Relaxed point defects in AuNa3O3 (P42/mnm)

Each is one defect in a periodic cell, named by the atoms that it adds and removes. Nearby atoms may have rearranged, and its site needn't be the most stable one. Unless it was free, the lattice is the bulk crystal's, which may come from another functional.

O in place of one Na atom (Au12Na35O37, charge -3), loosely relaxed in r2SCAN:
84
Lattice="0 9.345 4.5234 -9.345 0 4.5234 9.345 0 9.0468" pbc="T T T"
Na -1.398 1.388 2.277
O -6.375 0.966 4.515
O -0.987 0.962 4.52
Au 1.06 1.089 4.512
O 3.057 1.063 4.479
Na -3.692 1.474 4.511
O 0.999 3.079 4.514
Na -1.358 3.538 4.503
O -3.554 3.66 4.526
Na -3.463 5.826 4.538
Na 1.05 5.782 4.519
O -1.163 6.228 4.528
Na -5.839 1.51 6.646
Na -8.14 3.533 6.733
Na 3.517 1.008 6.78
Na -1.403 1.363 6.759
O 5.722 1.52 6.775
Na 0.872 3.554 6.788
O 3.672 3.647 6.777
O -7.765 5.739 6.816
O 1.559 5.719 6.776
Au 3.553 5.707 6.779
Na -1.386 5.797 6.787
O -5.745 7.739 6.786
Na 1.364 7.982 6.757
Na -3.605 8.39 6.79
O -3.61 1.513 6.88
Au -3.556 3.554 6.946
O -1.506 3.57 6.892
Au -5.752 5.742 6.89
O -3.708 5.641 6.964
O -5.626 3.723 7.052
Na 3.314 3.291 8.944
O 8.27 0.933 9.039
Na 5.779 1.119 9.017
Na 1.084 5.745 9.033
Na 6.063 5.995 8.956
Na -5.72 8.201 9.032
Na 3.512 8.21 9.01
O -8.488 8.323 9.048
O 0.936 8.362 9.033
O -0.976 0.958 9.054
Na -3.544 1.134 9.068
Au 1.097 1.11 9.062
O 3.098 1.076 9.077
O 1.069 3.122 9.084
Na -6.099 3.286 9.147
Na -1.174 3.44 9.093
Na -3.343 6.069 9.127
O -1.114 6.269 9.065
O -3.133 8.343 9.064
Au -1.137 8.266 9.051
O 3.7 3.786 11.06
O 5.612 5.699 11.141
O 5.733 1.547 11.198
Au 5.77 3.589 11.151
O 7.793 3.583 11.204
Au 3.565 5.805 11.208
Na -1.365 1.321 11.309
Au -3.615 3.52 11.296
O -1.627 3.557 11.306
O -3.739 5.571 11.301
Na -1.038 5.74 11.309
O 1.544 5.762 11.295
Na 8.113 5.765 11.304
O -5.751 7.689 11.292
O 3.55 7.83 11.302
Na 1.315 7.976 11.329
Na 5.786 8.07 11.292
Na -3.621 8.481 11.309
Na 3.524 1.476 11.42
Na 1.4 3.527 11.38
O 0.987 3.031 13.549
Na -1.21 3.436 13.541
O -3.109 8.245 13.55
Au 1.004 1.05 13.562
Na 1.202 5.626 13.594
O -1.035 6.229 13.55
Au -1.096 8.231 13.565
Na 3.577 8.208 13.602
O 6.143 8.205 13.559
Au 8.143 8.209 13.568
O 0.967 8.39 13.585
Na 1.387 7.982 15.845

O in place of one Na atom (Au12Na35O37, charge -2, atomic moments summing to 0.8 μB), loosely relaxed in r2SCAN:
84
Lattice="0 9.345 4.5234 -9.345 0 4.5234 9.345 0 9.0468" pbc="T T T"
Na -1.392 1.394 2.267
O -6.363 0.97 4.517
O -0.992 0.974 4.512
Au 1.057 1.094 4.504
O 3.054 1.069 4.483
Na -3.694 1.399 4.511
O 1.003 3.085 4.504
Na -1.3 3.539 4.497
O -3.543 3.634 4.528
Na 1.064 5.798 4.524
Na -3.433 5.853 4.536
O -1.152 6.223 4.526
Na -5.854 1.487 6.661
Na -8.107 3.53 6.732
Na 3.507 1.022 6.782
Na -1.394 1.354 6.755
O 5.717 1.525 6.781
Na 0.891 3.55 6.782
O 3.671 3.648 6.781
O -7.752 5.741 6.816
O 1.557 5.719 6.784
Au 3.551 5.709 6.782
Na -1.349 5.807 6.793
O -5.743 7.733 6.784
Na 1.359 7.984 6.759
Na -3.599 8.365 6.79
O -3.609 1.535 6.87
O -1.53 3.571 6.868
O -3.696 5.625 6.929
Au -5.747 5.741 6.884
Au -3.558 3.556 6.957
O -5.611 3.717 7.03
Na 3.287 3.294 8.946
O 8.275 0.928 9.043
O -0.981 0.962 9.045
Na 5.786 1.096 9.018
Na 1.079 5.768 9.032
Na 6.06 6.02 8.96
Na -5.757 8.186 9.039
Na 3.476 8.209 9.015
O -8.48 8.325 9.044
Au -1.142 8.275 9.046
O 0.927 8.37 9.035
Na -3.566 1.123 9.073
Au 1.083 1.101 9.061
O 3.072 1.069 9.081
O 1.056 3.098 9.082
Na -6.109 3.298 9.146
Na -1.17 3.454 9.094
Na -3.353 6.084 9.119
O -1.122 6.279 9.065
O -3.138 8.35 9.059
Au 5.752 3.602 11.144
O 3.695 3.775 11.079
O 5.723 1.585 11.209
O 7.759 3.602 11.213
O 5.616 5.684 11.168
Au 3.561 5.799 11.213
Na -1.368 1.322 11.311
Au -3.617 3.522 11.302
O -1.631 3.56 11.309
O -3.741 5.57 11.302
Na -1.057 5.747 11.306
O 1.55 5.759 11.288
Na 8.143 5.785 11.302
O -5.753 7.691 11.302
O 3.553 7.816 11.302
Na 1.314 7.975 11.323
Na 5.788 8.084 11.296
Na -3.621 8.459 11.309
Na 3.503 1.444 11.411
Na 1.388 3.519 11.385
Na -1.192 3.426 13.539
Au 1.01 1.05 13.566
O 0.997 3.033 13.56
Na 1.203 5.613 13.591
O -1.03 6.254 13.554
Au -1.087 8.244 13.565
Na 3.568 8.199 13.599
O 6.153 8.199 13.565
Au 8.154 8.208 13.569
O -3.083 8.256 13.555
O 0.967 8.39 13.579
Na 1.387 7.983 15.844

O in place of one Au atom (Au11Na36O37, charge +1, atomic moments summing to 1.7 μB), loosely relaxed in r2SCAN:
84
Lattice="0 9.345 4.5234 -9.345 0 4.5234 9.345 0 9.0468" pbc="T T T"
Na -1.333 1.354 2.247
O -0.939 0.954 4.513
O -5.83 1.059 4.537
Na -3.46 1.124 4.511
Au 1.117 1.096 4.527
O 3.112 1.093 4.536
O 1.075 3.093 4.53
Na -1.16 3.458 4.538
Na 1.133 5.703 4.501
O -1.074 6.273 4.544
Au -0.904 8.232 4.535
O -5.666 3.673 6.745
O -7.79 5.68 6.701
Au -5.793 5.734 6.737
O -5.754 7.729 6.742
Na -5.795 1.156 6.822
Na 3.524 1.241 6.774
Na -1.341 1.349 6.787
O -3.583 1.562 6.78
O 5.772 1.567 6.804
Na -8.329 3.493 6.808
Na 1.131 3.522 6.789
Au -3.593 3.555 6.754
O -1.6 3.589 6.778
O 3.735 3.693 6.789
O -3.736 5.618 6.765
O 1.603 5.723 6.795
Na -1.179 5.797 6.8
Au 3.59 5.754 6.797
Na 1.38 7.969 6.82
Na -3.552 8.282 6.79
O 8.577 0.975 9.043
O 3.101 1.107 9.04
Na 5.604 1.145 9.039
O 1.059 3.091 9.045
Na -6.027 3.337 9.026
Na -1.158 3.543 9.031
Na -3.334 6.035 9.025
O -1.066 6.24 9.048
Na -5.932 8.15 9.043
Au -1.062 8.234 9.043
O -3.043 8.26 9.036
O -0.959 0.961 9.055
Au 1.098 1.102 9.055
Na -3.536 1.16 9.052
Na 3.288 3.365 9.071
Na 1.144 5.821 9.077
Na 5.947 6.083 9.064
O -8.292 8.099 9.089
Na 3.514 8.22 9.07
O 1.006 8.378 9.056
Na 3.541 1.2 11.296
Na -1.331 1.36 11.318
O 5.779 1.569 11.278
Na 0.961 3.532 11.29
Au -3.552 3.565 11.316
O -1.551 3.599 11.319
Au 5.781 3.564 11.326
O 7.781 3.601 11.321
O -3.699 5.623 11.31
O 5.639 5.626 11.346
Na -1.254 5.848 11.298
Na 8.127 5.836 11.33
O -5.73 7.739 11.324
O 3.605 7.735 11.345
Na 1.354 7.982 11.294
Na -3.547 8.276 11.292
Na 5.801 8.294 11.322
O 3.712 3.679 11.353
O 1.586 5.707 11.362
Au 3.579 5.743 11.359
O 0.618 1.436 13.111
O 0.82 2.755 13.572
Na 3.183 3.293 13.574
Na -1.259 3.785 13.585
Na 1.106 6.056 13.554
Na 6.009 6.131 13.587
O -1.131 6.245 13.579
Na 3.375 8.225 13.568
O -3.099 8.295 13.577
Au -1.113 8.25 13.579
O 0.956 8.386 13.576
O 6.472 8.4 13.572
Na 1.346 7.951 15.858

O in place of one Au atom (Au11Na36O37, charge -1), loosely relaxed in r2SCAN:
84
Lattice="0 9.345 4.5234 -9.345 0 4.5234 9.345 0 9.0468" pbc="T T T"
Na -1.357 1.22 2.197
O -0.938 0.948 4.528
Au 1.115 1.092 4.527
O 3.112 1.107 4.513
Na -3.365 1.157 4.528
O -6.275 1.356 4.493
O 1.073 3.082 4.526
Na -1.126 3.668 4.489
Na 1.033 5.846 4.523
O -1.196 6.065 4.497
O -7.607 1.762 5.027
Na 1.235 7.976 6.729
Na 3.547 1.137 6.772
Na -5.844 1.269 6.768
Na -1.35 1.362 6.78
O -3.598 1.598 6.775
O 5.734 1.614 6.752
Na -8.139 3.5 6.783
Au -3.579 3.597 6.81
O -1.583 3.595 6.802
Na 1.068 3.56 6.775
O -5.637 3.728 6.809
O 3.749 3.744 6.774
O -7.787 5.728 6.765
O -3.73 5.658 6.826
O 1.607 5.734 6.807
Au -5.802 5.792 6.818
Na -1.273 5.839 6.765
Au 3.59 5.801 6.763
O -5.841 7.788 6.848
Na -3.608 8.204 6.801
O 8.079 0.794 9.034
O -0.977 1.013 9.04
Na 5.824 1.05 9.037
Na -3.554 1.132 9.038
Au 1.087 1.118 9.027
O 3.08 1.082 9.021
O 1.088 3.115 9.031
Na 3.332 3.322 8.992
Na 1.128 5.807 9.047
Na 6.061 6.018 9.008
O -8.57 8.106 9.043
Na 3.458 8.219 8.999
O -3.033 8.288 9.046
Na -6.336 8.373 9.047
Na -6.036 3.358 9.075
Na -1.141 3.497 9.076
Na -3.351 6.085 9.06
O -1.077 6.235 9.054
Au -1.055 8.234 9.058
O 1.01 8.369 9.05
O 7.781 3.507 11.238
O 5.641 5.61 11.231
O -5.806 7.802 11.247
Na 3.491 1.222 11.277
Na 1.161 3.513 11.289
Au 5.785 3.539 11.264
Au -3.54 3.596 11.304
O 3.719 3.698 11.251
O -3.676 5.674 11.295
O 1.581 5.731 11.325
Na 8.171 5.745 11.278
Na -1.173 5.776 11.33
Au 3.579 5.757 11.265
O 3.579 7.75 11.271
Na 1.349 7.983 11.317
Na 5.813 8.108 11.307
Na -3.595 8.217 11.273
Na -1.378 1.246 11.354
O 5.715 1.554 11.351
O -1.532 3.552 11.353
Na 3.527 3.533 13.548
O -3.109 8.278 13.548
Au -1.113 8.293 13.548
Na -1 3.031 13.559
O 1.34 3.113 13.552
Na 1.141 5.938 13.579
Na 5.956 5.975 13.554
O -1.068 6.314 13.56
Au 8.115 8.137 13.565
Na 3.652 8.221 13.587
O 6.043 8.164 13.577
O 0.947 8.41 13.563
Na 1.217 7.985 15.88

O in place of one Au atom (Au11Na36O37, charge -3), loosely relaxed in r2SCAN:
84
Lattice="0 9.345 4.5234 -9.345 0 4.5234 9.345 0 9.0468" pbc="T T T"
Na -1.245 1.368 2.049
O -0.883 0.976 4.473
Na -3.519 1.139 4.471
Au 1.164 1.119 4.497
O 3.163 1.12 4.503
O 1.1 3.112 4.49
Na -6.11 3.197 4.516
Na -1.137 3.555 4.47
Na -3.456 5.836 4.523
O -1.231 5.874 4.519
Au -1.29 7.905 4.53
O -5.696 1.065 4.551
Na 1.033 5.702 4.568
O 0.702 7.931 4.575
Na -5.741 1.292 6.719
Na -8.122 3.59 6.661
Na 1.266 7.951 6.735
Na 3.578 1.099 6.772
Na -1.295 1.319 6.77
O 5.773 1.584 6.789
O -1.496 3.547 6.83
Na 1.066 3.508 6.787
O 3.676 3.655 6.792
O 1.543 5.686 6.818
Au 3.533 5.726 6.793
Na -1.226 5.776 6.789
Na -3.598 8.224 6.84
O -3.489 1.566 6.888
Au -3.509 3.564 6.857
O -5.561 3.71 6.852
O -3.665 5.625 6.859
O -7.729 5.806 6.91
Au -5.749 5.782 6.874
O -5.799 7.774 6.859
O 7.871 0.558 8.998
Na 5.677 0.998 9.016
Na 3.361 3.306 9.038
Na 1.152 5.801 9.006
Na 6.079 6.043 8.978
Na 3.498 8.23 9.003
Au -0.99 8.257 9.036
O 1.079 8.406 9.021
O -0.929 1.049 9.089
Na -3.495 1.148 9.102
Au 1.135 1.133 9.066
O 3.133 1.065 9.057
O 1.129 3.127 9.082
Na -6.017 3.36 9.06
Na -1.101 3.483 9.087
Na -3.301 6.089 9.101
O -1.035 6.257 9.06
O -2.954 8.29 9.056
Na -6.317 8.361 9.084
O 5.813 1.609 11.194
Au 5.786 3.595 11.227
O 7.769 3.587 11.234
O 3.718 3.775 11.239
O 5.641 5.668 11.229
Au 3.58 5.837 11.224
O 1.588 5.889 11.177
Na -3.661 8.398 11.228
Au -3.598 3.578 11.298
O -1.618 3.648 11.292
O -3.755 5.632 11.297
Na 8.311 5.747 11.279
Na -0.916 5.786 11.338
O -5.813 7.709 11.297
O 3.604 7.847 11.268
Na 1.381 8.081 11.306
Na 5.844 8.075 11.315
Na 3.598 1.148 11.409
Na -1.266 1.412 11.436
Na 1.312 3.624 11.403
O -0.238 1.386 13.488
Na -0.928 3.549 13.534
O 1.196 3.849 13.549
O -3.098 8.297 13.533
Na 1.219 5.978 13.604
O -1.052 6.351 13.562
O 5.99 8.044 13.595
Na 3.625 8.172 13.614
Au -1.098 8.321 13.57
O 0.971 8.432 13.6
Na 1.278 8.043 15.971

O in place of one Au atom (Au11Na36O37, charge -2, atomic moments summing to 0.8 μB), loosely relaxed in r2SCAN:
84
Lattice="0 9.345 4.5234 -9.345 0 4.5234 9.345 0 9.0468" pbc="T T T"
Na -1.258 1.363 2.086
O -0.902 0.983 4.472
O -5.792 1.139 4.533
Na -3.553 1.138 4.477
Au 1.148 1.119 4.506
O 3.148 1.116 4.511
O 1.096 3.113 4.504
Na -5.988 3.309 4.525
Na -1.14 3.571 4.49
Na -3.431 5.882 4.529
O -1.211 5.924 4.53
Au -1.234 7.953 4.514
Na 1.053 5.714 4.554
Na -5.771 1.268 6.741
Na -8.138 3.541 6.722
Na 1.263 7.945 6.735
Na 3.583 1.109 6.773
Na -1.316 1.318 6.758
O -3.522 1.562 6.849
O 5.78 1.6 6.78
O -1.523 3.549 6.828
Na 1.087 3.51 6.794
O -5.584 3.708 6.845
O 3.699 3.68 6.798
O 1.558 5.69 6.826
Au 3.545 5.747 6.795
O -7.743 5.765 6.841
Au -5.76 5.774 6.845
Na -1.213 5.778 6.797
Na -3.578 8.195 6.827
Au -3.529 3.559 6.853
O -3.682 5.623 6.856
O -5.791 7.766 6.85
O 7.934 0.62 8.999
Na 5.713 1.024 9.016
Na 3.358 3.308 9.035
Na 1.153 5.812 9.027
Na 6.063 6.04 8.991
Na 3.485 8.229 9.004
Au -1.015 8.267 9.038
O 1.053 8.405 9.027
O -0.931 1.01 9.074
Na -3.491 1.142 9.081
Au 1.132 1.109 9.063
O 3.13 1.064 9.052
O 1.123 3.103 9.079
Na -6.013 3.354 9.075
Na -1.107 3.47 9.079
Na -3.307 6.088 9.096
O -1.041 6.27 9.054
O -8.59 7.951 9.078
O -2.983 8.296 9.052
Na -6.296 8.356 9.074
O 5.8 1.608 11.221
Au 5.781 3.591 11.243
O 7.767 3.59 11.246
O 5.633 5.663 11.244
O 1.576 5.839 11.239
Au 3.576 5.816 11.249
Au -3.581 3.592 11.299
O -1.597 3.647 11.291
O 3.713 3.757 11.255
O -3.739 5.648 11.3
Na -0.981 5.809 11.316
Na 8.276 5.761 11.298
O -5.809 7.733 11.292
O 3.599 7.819 11.271
Na 1.378 8.059 11.307
Na 5.839 8.097 11.312
Na -3.63 8.341 11.254
Na 3.58 1.146 11.365
Na -1.267 1.403 11.414
Na 1.284 3.57 11.368
O -0.17 1.423 13.481
Na -0.982 3.579 13.537
O -3.08 8.287 13.542
O 1.221 3.768 13.57
Na 1.199 5.949 13.588
O -1.056 6.308 13.567
O 6.043 8.088 13.591
Na 3.643 8.184 13.603
Au -1.085 8.292 13.57
O 0.979 8.403 13.592
Na 1.285 8.013 15.937

Na in place of one O atom (Au12Na37O35, charge +1), loosely relaxed in r2SCAN:
84
Lattice="0 9.345 4.5234 -9.345 0 4.5234 9.345 0 9.0468" pbc="T T T"
Na -1.413 1.318 2.201
O -0.857 0.98 4.533
Au 1.186 1.095 4.538
O 3.173 1.092 4.545
O 1.145 3.081 4.544
Na -1.127 3.324 4.523
Na 0.749 5.252 4.533
O -1.111 6.372 4.502
Na -3.06 1.253 4.56
O 1.652 5.875 6.546
O -3.604 1.583 6.705
O 5.715 1.737 6.722
O -1.565 3.59 6.745
Na -1.233 5.845 6.74
Au 3.644 5.919 6.704
Na -3.519 8.197 6.748
Na 3.602 1.009 6.775
Na -1.29 1.357 6.844
Na -8.062 3.536 6.782
Au -3.555 3.589 6.754
Na 1.327 3.585 6.807
O -5.614 3.723 6.77
O 3.751 3.887 6.81
O -3.673 5.648 6.786
Na 1.255 8.124 6.752
Na -5.823 1.185 6.871
Au -5.727 5.784 6.883
O -7.711 5.8 7.029
O -5.774 7.786 7.071
O 3.124 1.105 8.996
O 7.988 1.054 9.041
Na -3.477 1.168 9.038
Au 1.127 1.155 9.03
Na 5.72 1.164 9.026
O 1.13 3.157 9.023
Na 3.376 3.359 9.014
Na -1.094 3.532 9.039
Na 1.189 5.832 8.981
Na 6.112 6.032 9.04
O -1.008 6.281 9.003
Na -7.013 7.11 9.04
Na 3.552 8.21 8.989
O -2.987 8.328 9.031
Au -0.999 8.265 9.028
O 1.058 8.383 9.04
O -8.561 8.611 9.024
Na -5.131 8.813 8.993
O -0.935 1.034 9.071
Na -5.929 3.335 9.098
Na -3.243 6.074 9.058
O -5.756 7.938 11.019
Na 3.395 1.334 11.2
Na -1.402 1.398 11.337
Na 1.113 3.592 11.303
Au -3.534 3.71 11.303
O -1.544 3.669 11.301
O 3.663 3.713 11.298
O 5.622 5.616 11.264
O -3.649 5.79 11.323
O 1.564 5.795 11.297
Au 3.555 5.784 11.282
Na 8.094 5.799 11.321
Na -1.01 5.85 11.324
O 3.601 7.774 11.276
Na 1.374 8.017 11.341
Na 5.827 8.101 11.303
Na -3.461 8.18 11.333
Au 5.718 3.56 11.362
O 7.714 3.559 11.374
O 5.611 1.559 11.509
Na 6.038 6.016 13.543
Au 1.219 1.259 13.583
Na -1.092 3.343 13.59
O 1.236 3.264 13.588
Na 3.423 3.47 13.551
Na 1.148 5.719 13.627
O -1.014 6.327 13.614
Na 3.594 8.216 13.614
O -3.063 8.302 13.583
Au -1.062 8.309 13.589
O 6.071 8.258 13.561
O 0.998 8.447 13.584
Au 8.082 8.395 13.562
Na 1.228 8.048 15.825

Na in place of one O atom (Au12Na37O35, charge -1), loosely relaxed in r2SCAN:
84
Lattice="0 9.345 4.5234 -9.345 0 4.5234 9.345 0 9.0468" pbc="T T T"
Na -1.4 1.314 2.215
Na -4.866 0.247 4.314
O -0.76 0.956 4.486
Au 1.255 1.076 4.549
O 1.198 3.073 4.523
Na -1.003 3.72 4.509
Na 0.958 5.75 4.538
O 3.239 1.035 4.608
Au -8.168 1.086 4.597
Na -2.813 1.469 4.574
O -1.209 6.183 4.551
O -5.571 3.022 6.635
O -3.462 1.276 6.68
Au -3.603 3.299 6.742
O -1.563 3.511 6.738
O 3.78 3.851 6.74
O 1.677 5.827 6.714
Au 3.662 5.889 6.716
Na 3.616 1.108 6.77
Na -1.184 1.323 6.834
O 5.748 1.709 6.761
Na -7.863 3.498 6.761
Na 1.226 3.595 6.756
O -3.836 5.349 6.8
Au -5.885 5.727 6.796
Na -1.433 5.747 6.774
Na 1.277 8.035 6.792
Na -3.734 8.186 6.77
Na -5.742 0.871 6.947
O -7.907 5.851 6.854
O -5.865 8.656 7.121
O 3.073 1.212 8.898
Na -5.896 3.304 8.942
Na -6.501 7.613 8.944
O -2.956 8.374 8.944
Na -3.484 1.127 9.042
Au 1.085 1.2 9.012
O 1.08 3.202 9.021
Na 3.321 3.449 8.969
Na -1.157 3.52 9.027
Na 1.128 5.815 9.003
Na 6.119 6.006 9.021
Na -3.359 6.112 8.982
O -1.078 6.261 8.996
Au -0.977 8.253 9.008
O 7.903 0.89 9.08
O -0.975 1.043 9.117
Na 5.664 1.078 9.076
Na 3.6 8.156 9.059
O 1.094 8.347 9.066
O -8.608 8.388 9.114
Na 3.362 1.416 11.117
O -5.72 7.904 11.131
O 5.573 5.661 11.224
O -1.512 3.634 11.341
Na 1.052 3.588 11.328
Au -3.509 3.683 11.293
O 3.631 3.745 11.274
O -3.619 5.765 11.268
Na -1.059 5.84 11.302
O 1.516 5.799 11.311
Au 3.516 5.805 11.288
Na 8.333 5.777 11.3
Na 1.369 8.035 11.347
Na -3.437 8.247 11.275
Na -1.392 1.349 11.393
Au 5.694 3.606 11.352
O 7.682 3.573 11.363
O 3.57 7.79 11.352
Na 5.803 8.048 11.352
O 5.603 1.633 11.597
O 1.198 3.099 13.559
Na -1.077 3.234 13.627
Na 3.363 3.483 13.563
Na 1.146 5.833 13.615
Na 5.901 5.921 13.578
O -1.036 6.338 13.559
O 6.013 8.152 13.609
Au 8.027 8.231 13.621
O -3.095 8.264 13.615
Au -1.094 8.316 13.598
O 0.961 8.488 13.565
Na 3.497 8.307 13.787
Na 1.329 8.138 15.852

Na in place of one Au atom (Au11Na37O36, charge -2), loosely relaxed in r2SCAN:
84
Lattice="0 9.345 4.5234 -9.345 0 4.5234 9.345 0 9.0468" pbc="T T T"
Na -1.373 1.33 2.236
O -0.911 0.94 4.499
O -5.937 1.057 4.538
Na -3.68 1.115 4.51
Au 1.137 1.084 4.503
O 3.135 1.097 4.503
O 1.078 3.074 4.501
Na -6.082 3.256 4.524
Na -1.119 3.641 4.498
Na 1.075 5.911 4.531
O -1.147 6.129 4.508
Na -5.734 1.242 6.741
Na -1.311 1.36 6.743
Na -8.199 3.588 6.732
Na 1.32 7.978 6.738
Na 3.541 1.091 6.789
O -3.51 1.588 6.841
O 5.728 1.561 6.772
Na 1.092 3.542 6.779
Au -3.518 3.582 6.824
O -1.511 3.596 6.794
O -5.572 3.705 6.828
O 3.67 3.669 6.787
O -3.661 5.643 6.811
O 1.56 5.728 6.794
Au 3.552 5.735 6.794
O -7.72 5.763 6.838
Au -5.734 5.765 6.813
Na -1.191 5.829 6.775
O -5.754 7.755 6.799
Na -3.551 8.204 6.806
O 8.21 0.859 9.047
Na 5.908 1.073 9.033
Na 3.341 3.301 9.047
Na 1.146 5.839 9.029
Na 6.052 6.029 9.014
O -8.484 8.209 9.039
Na 3.503 8.222 9.024
O 1.034 8.363 9.036
O -0.98 1.037 9.052
Na -3.5 1.141 9.06
Au 1.086 1.137 9.061
O 3.075 1.077 9.066
O 1.099 3.135 9.063
Na -6.041 3.339 9.051
Na -1.12 3.506 9.063
Na -3.314 6.048 9.072
O -1.063 6.23 9.071
Na -6.063 8.24 9.054
Au -1.036 8.231 9.056
O -3.012 8.272 9.05
O 5.759 1.627 11.252
Au -3.609 3.552 11.293
O -1.624 3.572 11.299
Au 5.765 3.612 11.276
O 7.756 3.59 11.284
O 3.704 3.773 11.273
O -3.731 5.615 11.305
O 5.641 5.685 11.274
Na -1.073 5.753 11.342
O 1.584 5.83 11.251
Au 3.579 5.827 11.267
Na 8.208 5.794 11.285
O -5.771 7.72 11.311
O 3.592 7.833 11.291
Na 1.354 8.03 11.344
Na 5.826 8.149 11.314
Na -3.584 8.258 11.272
Na 3.584 1.138 11.361
Na -1.366 1.32 11.351
Na 1.244 3.604 11.35
O -3.113 8.28 13.545
Na 1.149 1.145 13.567
Na -1.1 3.276 13.56
O 1.063 3.406 13.555
Na 1.115 5.664 13.579
Na 5.984 5.983 13.567
O -1.07 6.335 13.564
Na 3.642 8.223 13.589
O 6.128 8.196 13.583
Au 8.184 8.186 13.568
Au -1.111 8.312 13.562
O 0.942 8.436 13.588
Na 1.331 7.975 15.849

Na in place of one Au atom (Au11Na37O36, charge -1, atomic moments summing to 0.8 μB), loosely relaxed in r2SCAN:
84
Lattice="0 9.345 4.5234 -9.345 0 4.5234 9.345 0 9.0468" pbc="T T T"
Na -1.399 1.302 2.249
O -0.928 0.958 4.511
Na -3.63 1.139 4.517
Au 1.124 1.09 4.505
O 3.121 1.095 4.51
O -6.045 1.191 4.524
O 1.086 3.079 4.514
Na -1.114 3.622 4.502
Na 1.079 5.883 4.531
Na -3.35 5.99 4.522
O -1.142 6.138 4.514
Na 3.54 1.101 6.786
Na -5.763 1.253 6.782
Na -1.332 1.357 6.758
O -3.547 1.596 6.812
O 5.723 1.586 6.767
Na 1.106 3.539 6.782
Na -8.177 3.559 6.784
Au -3.533 3.592 6.814
O -1.535 3.594 6.798
O -5.593 3.72 6.826
O 3.707 3.705 6.785
O -7.733 5.737 6.807
O -3.679 5.652 6.816
O 1.584 5.721 6.801
Au -5.746 5.781 6.819
Na -1.185 5.819 6.778
Au 3.574 5.763 6.779
O -5.775 7.777 6.817
Na 1.299 7.942 6.756
Na -3.551 8.171 6.794
O 8.192 0.876 9.045
O -0.972 1.003 9.048
Na -3.517 1.131 9.049
Na 5.885 1.073 9.036
Na 3.348 3.31 9.023
Na 1.135 5.825 9.04
Na 6.065 6.024 9.019
O -8.471 8.191 9.042
Na 3.495 8.219 9.019
O -3.048 8.292 9.047
O 1.003 8.371 9.041
Au 1.093 1.123 9.065
O 3.081 1.08 9.053
O 1.099 3.12 9.057
Na -6.029 3.343 9.07
Na -1.124 3.497 9.068
Na -3.323 6.067 9.068
O -1.072 6.25 9.061
Au -1.064 8.248 9.051
Na -6.092 8.273 9.05
Na 3.566 1.164 11.305
Na -1.398 1.308 11.33
O 5.743 1.613 11.286
Au -3.579 3.575 11.31
O -1.583 3.576 11.323
Na 1.258 3.587 11.306
Au 5.786 3.599 11.273
O 7.783 3.574 11.27
O 3.724 3.752 11.268
O -3.705 5.641 11.305
O 5.655 5.667 11.271
Na -1.111 5.782 11.326
O 1.596 5.801 11.28
Au 3.594 5.811 11.276
Na 8.181 5.797 11.296
O -5.776 7.759 11.287
O 3.593 7.808 11.288
Na 1.352 8.016 11.332
Na -3.567 8.223 11.287
Na 5.823 8.152 11.31
Na 1.064 1.066 13.566
Na -1.074 3.259 13.559
O 1.189 3.303 13.563
Na 3.407 3.408 13.569
Na 1.146 5.715 13.575
O -1.05 6.298 13.567
Na 3.62 8.222 13.585
O 6.136 8.198 13.577
Au 8.186 8.188 13.569
O -3.094 8.271 13.552
Au -1.096 8.281 13.565
O 0.959 8.417 13.581
Na 1.297 7.939 15.841

Au in place of one O atom (Au13Na36O35, charge +1), loosely relaxed in r2SCAN:
84
Lattice="0 9.345 4.5234 -9.345 0 4.5234 9.345 0 9.0468" pbc="T T T"
Na -1.48 1.363 2.342
Au -5.811 1.411 3.562
Au 1.074 1.104 4.505
O 3.054 1.102 4.475
O 1.051 3.102 4.546
Na 1.076 5.747 4.493
O -0.983 0.938 4.558
Na -1.162 3.443 4.58
O -1.092 6.396 4.556
Au -1.112 8.397 4.602
Na -3.242 1.054 4.691
Na 3.553 1.058 6.723
O -5.685 7.66 6.722
Na 1.314 8.016 6.713
Na -5.802 1.224 6.79
O -3.572 1.508 6.84
O 5.76 1.585 6.758
Na -8.202 3.513 6.818
Au -3.563 3.5 6.826
O -1.578 3.538 6.821
Na 1.245 3.495 6.824
O -5.636 3.631 6.834
O 3.665 3.705 6.84
O -3.689 5.542 6.814
O -7.732 5.733 6.766
Au -5.744 5.687 6.81
Na -0.943 5.707 6.782
O 1.524 5.752 6.754
Au 3.523 5.766 6.781
Na -1.294 1.314 6.867
Na -3.336 7.754 6.927
O 3.035 0.948 8.914
Na 6.108 1.363 8.924
Au 1.056 1.02 9.042
Na 1.171 5.894 9.041
O -1.051 6.22 9.036
Na -5.774 8.067 9.007
Na 3.506 8.255 8.981
O 0.961 8.387 8.985
O -8.4 8.507 8.986
O -1.001 0.911 9.117
Na -3.436 1.125 9.069
O 1.07 3.011 9.069
Na 3.303 3.172 9.113
Na -6.039 3.315 9.094
Na -1.11 3.522 9.081
Na -3.267 5.896 9.118
Na 5.938 6.028 9.069
O -3.088 8.171 9.115
Au -1.088 8.209 9.054
O 8.311 1.096 9.185
Na 4.419 0.16 10.389
O 3.547 7.89 11.234
Na -1.276 1.405 11.338
Au -3.615 3.582 11.33
O -1.627 3.617 11.338
Na 1.255 3.55 11.301
O 3.611 3.873 11.343
O -3.767 5.635 11.347
O 5.6 5.723 11.336
Na -1.144 5.81 11.325
O 1.539 5.847 11.323
Au 3.525 5.903 11.285
O -5.795 7.768 11.253
Na 1.273 8.08 11.252
O 7.627 3.599 11.406
Au 5.637 3.688 11.428
Na 8.067 5.842 11.359
Na -3.569 8.147 11.362
Na 5.762 8.334 11.383
O 5.459 1.688 11.629
Na 3.139 7.99 13.43
Au 1.141 1.217 13.493
O 1.1 3.216 13.581
Na -1.123 3.634 13.623
Na 1 5.822 13.584
Na 6.035 6.135 13.612
O -1.178 6.198 13.605
O -3.153 8.248 13.633
Au -1.167 8.197 13.611
O 0.892 8.298 13.569
Na 3.224 3.871 13.651
O 6.219 8.436 13.781
Na 1.386 8.021 15.846
